Relaxed structures from a DFT study of SiHCl adsorbed on Si-terminated HfSi(210) (axes b < c < a)

They can include metastable forms and reference structures, such as a clean host or a free molecule. Learned potentials proposed many of the starting structures, and made any amorphous part.

A slab (ClHHf24Si25), relaxed in rev-vdW-DF2 with the first 20 atoms held:
51
Lattice="11.48 0 0 -4.7718 9.3161 0 0 0 22.5" pbc="T T F"
Si 0.788 1.233 6
Si 4.815 4.577 6
Si -1.598 5.891 6
Si 2.429 9.235 6
Hf 9.566 1.217 6.156
Hf 3.223 2.393 6.156
Hf 7.18 5.875 6.156
Hf 0.837 7.051 6.156
Hf 6.514 2.595 6.669
Hf 0.172 3.771 6.669
Hf 4.129 7.253 6.669
Hf -2.214 8.428 6.669
Si 4.923 0.411 6.825
Si 8.95 3.754 6.825
Si 2.537 5.069 6.825
Si 6.564 8.412 6.825
Si 2.329 3.303 8.543
Si 7.395 4.618 8.543
Si -0.057 7.961 8.543
Si 5.009 9.276 8.543
Hf 4.69 4.61 8.749
Hf 0.739 1.104 8.765
Hf -1.637 5.761 8.754
Hf 2.296 9.268 8.762
Hf 4.025 1.354 9.226
Hf 9.181 2.487 9.247
Hf 6.797 7.146 9.241
Hf 1.635 5.995 9.259
Si 4.066 7.179 9.349
Si 6.456 2.521 9.36
Si 0.078 3.755 9.39
Si -2.302 8.418 9.351
Hf 2.263 3.28 11.171
Hf 7.389 4.521 11.181
Hf -0.148 8.011 11.213
Hf 5 9.177 11.186
Si 4.969 3.312 11.335
Si -2.533 6.722 11.278
Si 2.592 7.96 11.337
Si -0.144 2.071 11.36
Hf 1.601 0.091 11.633
Hf 6.745 1.225 11.631
Hf 4.428 5.9 11.607
Hf -0.78 4.747 11.793
Si 3.995 1.21 12.05
Si 9.035 2.515 12.047
Si 1.761 5.749 12.036
Si 6.7 7.203 12.066
Si 0.343 7.026 13.577
Cl -0.926 5.222 14.316
H 1.23 6.993 14.79

A slab (ClHHf24Si25), relaxed in rev-vdW-DF2 with the first 20 atoms held:
51
Lattice="11.48 0 0 -4.7718 9.3161 0 0 0 22.5" pbc="T T F"
Si 0.788 1.233 6
Si 4.815 4.577 6
Si -1.598 5.891 6
Si 2.429 9.235 6
Hf 9.566 1.217 6.156
Hf 3.223 2.393 6.156
Hf 7.18 5.875 6.156
Hf 0.837 7.051 6.156
Hf 6.514 2.595 6.669
Hf 0.172 3.771 6.669
Hf 4.129 7.253 6.669
Hf -2.214 8.428 6.669
Si 4.923 0.411 6.825
Si 8.95 3.754 6.825
Si 2.537 5.069 6.825
Si 6.564 8.412 6.825
Si 2.329 3.303 8.543
Si 7.395 4.618 8.543
Si -0.057 7.961 8.543
Si 5.009 9.276 8.543
Hf 4.688 4.614 8.745
Hf 0.739 1.11 8.768
Hf -1.645 5.76 8.759
Hf 2.302 9.272 8.754
Hf 4.025 1.335 9.241
Hf 1.638 5.994 9.238
Hf 6.795 7.149 9.24
Hf 9.184 2.497 9.26
Si 4.067 7.18 9.345
Si -2.307 8.416 9.347
Si 6.45 2.521 9.356
Si 0.08 3.768 9.392
Hf 2.253 3.342 11.186
Hf 7.363 4.517 11.23
Hf -0.137 8.001 11.18
Hf 5.02 9.149 11.175
Si -0.101 2.068 11.346
Si 4.937 3.312 11.329
Si -2.532 6.745 11.283
Si 2.579 7.981 11.343
Hf 1.599 0.071 11.634
Hf 6.717 1.234 11.623
Hf 4.368 5.903 11.62
Hf -0.802 4.743 11.8
Si 9.083 2.376 12.003
Si 1.639 5.86 12.038
Si 3.987 1.196 12.068
Si 6.668 7.207 12.051
Si 8.289 3.979 13.592
Cl -1.19 5.022 14.313
H 8.268 3.143 14.84

A slab (ClHHf24Si25), relaxed in rev-vdW-DF2 with the first 20 atoms held:
51
Lattice="11.48 0 0 -4.7718 9.3161 0 0 0 22.5" pbc="T T F"
Si 0.788 1.233 6
Si 4.815 4.577 6
Si -1.598 5.891 6
Si 2.429 9.235 6
Hf 9.566 1.217 6.156
Hf 3.223 2.393 6.156
Hf 7.18 5.875 6.156
Hf 0.837 7.051 6.156
Hf 6.514 2.595 6.669
Hf 0.172 3.771 6.669
Hf 4.129 7.253 6.669
Hf -2.214 8.428 6.669
Si 4.923 0.411 6.825
Si 8.95 3.754 6.825
Si 2.537 5.069 6.825
Si 6.564 8.412 6.825
Si 2.329 3.303 8.543
Si 7.395 4.618 8.543
Si -0.057 7.961 8.543
Si 5.009 9.276 8.543
Hf 2.296 9.277 8.745
Hf 0.739 1.107 8.766
Hf 4.684 4.616 8.751
Hf -1.649 5.764 8.755
Hf 9.174 2.484 9.249
Hf 1.642 5.993 9.229
Hf 4.04 1.336 9.255
Si 0.076 3.758 9.347
Hf 6.788 7.145 9.254
Si 6.456 2.531 9.373
Si 4.061 7.186 9.353
Si -2.316 8.418 9.355
Hf 2.231 3.372 11.175
Hf 7.373 4.535 11.192
Hf -0.162 7.975 11.21
Hf 4.988 9.185 11.19
Si 4.963 3.358 11.32
Si -2.551 6.726 11.345
Si 2.577 7.967 11.272
Si -0.144 2.077 11.351
Hf 1.577 0.069 11.648
Hf -0.789 4.746 11.629
Hf 4.344 5.906 11.629
Hf 6.747 1.245 11.706
Si 3.915 1.301 12.027
Si 1.618 5.841 12.045
Si 9.052 2.553 12.06
Si 6.645 7.194 12.073
Si 0.345 9.144 13.489
H 6.485 0.683 13.66
Cl 4.519 0.041 15.481

A slab (ClHHf24Si25), relaxed in rev-vdW-DF2 with the first 20 atoms held:
51
Lattice="11.48 0 0 -4.7718 9.3161 0 0 0 22.5" pbc="T T F"
Si 0.788 1.233 6
Si 4.815 4.577 6
Si -1.598 5.891 6
Si 2.429 9.235 6
Hf 9.566 1.217 6.156
Hf 3.223 2.393 6.156
Hf 7.18 5.875 6.156
Hf 0.837 7.051 6.156
Hf 6.514 2.595 6.669
Hf 0.172 3.771 6.669
Hf 4.129 7.253 6.669
Hf -2.214 8.428 6.669
Si 4.923 0.411 6.825
Si 8.95 3.754 6.825
Si 2.537 5.069 6.825
Si 6.564 8.412 6.825
Si 2.329 3.303 8.543
Si 7.395 4.618 8.543
Si -0.057 7.961 8.543
Si 5.009 9.276 8.543
Hf 0.744 1.105 8.75
Hf 4.69 4.615 8.753
Hf -1.65 5.764 8.766
Hf 2.3 9.271 8.751
Hf 4.029 1.336 9.226
Hf 9.172 2.482 9.249
Hf 1.641 6 9.245
Hf 6.79 7.152 9.245
Si 0.077 3.762 9.346
Si -2.31 8.413 9.345
Si 6.453 2.517 9.407
Si 4.065 7.185 9.352
Hf 2.253 3.361 11.176
Hf 7.363 4.522 11.243
Hf -0.15 8.01 11.18
Hf 5.023 9.165 11.176
Si -0.068 2.072 11.321
Si 4.932 3.321 11.311
Si 2.566 8.002 11.347
Si -2.53 6.743 11.361
Hf 1.6 0.068 11.625
Hf -0.792 4.748 11.621
Hf 4.356 5.912 11.626
Hf 6.742 1.267 11.83
Si 3.952 1.219 12.019
Si 9.163 2.432 11.961
Si 1.603 5.869 12.062
Si 6.658 7.209 12.055
Si 7.893 3.591 13.601
Cl 6.639 1.606 14.34
H 8.713 3.454 14.856
